Relaxed crystal structures

Ca3PdP2 (Pnma), relaxed in r2SCAN:
{"group": "Pnma", "cell": {"a": 11.328, "b": 4.231, "c": 11.324}, "sites": [["Ca", "4c", 0.0547, 0.25, 0.1228], ["Ca", "4c", 0.2107, 0.25, 0.8093], ["Ca", "4c", 0.3787, 0.25, 0.0542], ["Pd", "4c", 0.1286, 0.25, 0.3667], ["P", "4c", 0.3106, 0.25, 0.4917], ["P", "4c", 0.4836, 0.25, 0.8121]]}

Ca3InP3 (Pnma), relaxed in r2SCAN:
{"group": "Pnma", "cell": {"a": 12.052, "b": 4.141, "c": 13.512}, "sites": [["Ca", "4c", 0.0664, 0.25, 0.1015], ["Ca", "4c", 0.2695, 0.25, 0.2894], ["Ca", "4c", 0.3466, 0.25, 0.0053], ["In", "4c", 0.0507, 0.25, 0.7], ["P", "4c", 0.051, 0.25, 0.3677], ["P", "4c", 0.1028, 0.25, 0.8865], ["P", "4c", 0.2527, 0.25, 0.6289]]}

Ca2Zn2P3 (C2/m), relaxed in r2SCAN:
{"group": "C2/m", "cell": {"a": 15.18, "b": 4.035, "c": 11.208, "beta": 126.18}, "sites": [["Ca", "4i", 0.1105, 0, 0.4559], ["Ca", "4i", 0.2313, 0, 0.8328], ["Zn", "4i", 0.0904, 0, 0.1546], ["Zn", "4i", 0.4581, 0, 0.1864], ["P", "4i", 0.116, 0, 0.9628], ["P", "4i", 0.3463, 0, 0.6974], ["P", "4i", 0.4258, 0, 0.3815]]}

Ca2Cd2P3 (C2/m), relaxed in r2SCAN:
{"group": "C2/m", "cell": {"a": 15.615, "b": 4.245, "c": 11.682, "beta": 126.26}, "sites": [["Ca", "4i", 0.1145, 0, 0.4621], ["Ca", "4i", 0.2299, 0, 0.827], ["Cd", "4i", 0.0929, 0, 0.1606], ["Cd", "4i", 0.4505, 0, 0.1866], ["P", "4i", 0.132, 0, 0.9755], ["P", "4i", 0.3408, 0, 0.6816], ["P", "4i", 0.422, 0, 0.3901]]}

Sr2CaP2 (Cmc21), relaxed in r2SCAN:
{"group": "Cmc2_1", "cell": {"a": 4.499, "b": 17.178, "c": 7.776}, "sites": [["Sr", "4a", 0, 0.0439, 0], ["Sr", "4a", 0, 0.2038, 0.3433], ["Ca", "4a", 0, 0.4034, 0.1474], ["P", "4a", 0, 0.179, 0.7445], ["P", "4a", 0, 0.4412, 0.7913]]}

Sr2CaP2 (Pnma), relaxed in r2SCAN:
{"group": "Pnma", "cell": {"a": 11.575, "b": 4.386, "c": 11.425}, "sites": [["Sr", "4c", 0.0514, 0.25, 0.1307], ["Ca", "4c", 0.2197, 0.25, 0.8148], ["Sr", "4c", 0.3856, 0.25, 0.0528], ["P", "4c", 0.3074, 0.25, 0.4826], ["P", "4c", 0.4937, 0.25, 0.8085]]}

Li4CaP2 (R-3m), relaxed in r2SCAN:
{"group": "R-3m", "cell": {"a": 4.221, "c": 22.557}, "sites": [["Li", "6c", 0, 0, 0.137], ["Li", "6c", 0, 0, 0.4236], ["Ca", "3a", 0, 0, 0], ["P", "6c", 0, 0, 0.2499]]}

Ca2ZnP2 (Cmc21), relaxed in r2SCAN:
{"group": "Cmc2_1", "cell": {"a": 4.059, "b": 15.459, "c": 6.992}, "sites": [["Ca", "4a", 0, 0.0329, 0], ["Ca", "4a", 0, 0.204, 0.334], ["Zn", "4a", 0, 0.4055, 0.1516], ["P", "4a", 0, 0.1698, 0.7368], ["P", "4a", 0, 0.438, 0.7948]]}

Ca2Mg2P3 (C2/m), relaxed in r2SCAN:
{"group": "C2/m", "cell": {"a": 15.418, "b": 4.203, "c": 11.632, "beta": 126.21}, "sites": [["Ca", "4i", 0.1181, 0, 0.4685], ["Ca", "4i", 0.2293, 0, 0.8274], ["Mg", "4i", 0.0893, 0, 0.1593], ["Mg", "4i", 0.4538, 0, 0.1828], ["P", "4i", 0.1245, 0, 0.9716], ["P", "4i", 0.3459, 0, 0.6896], ["P", "4i", 0.4252, 0, 0.3852]]}
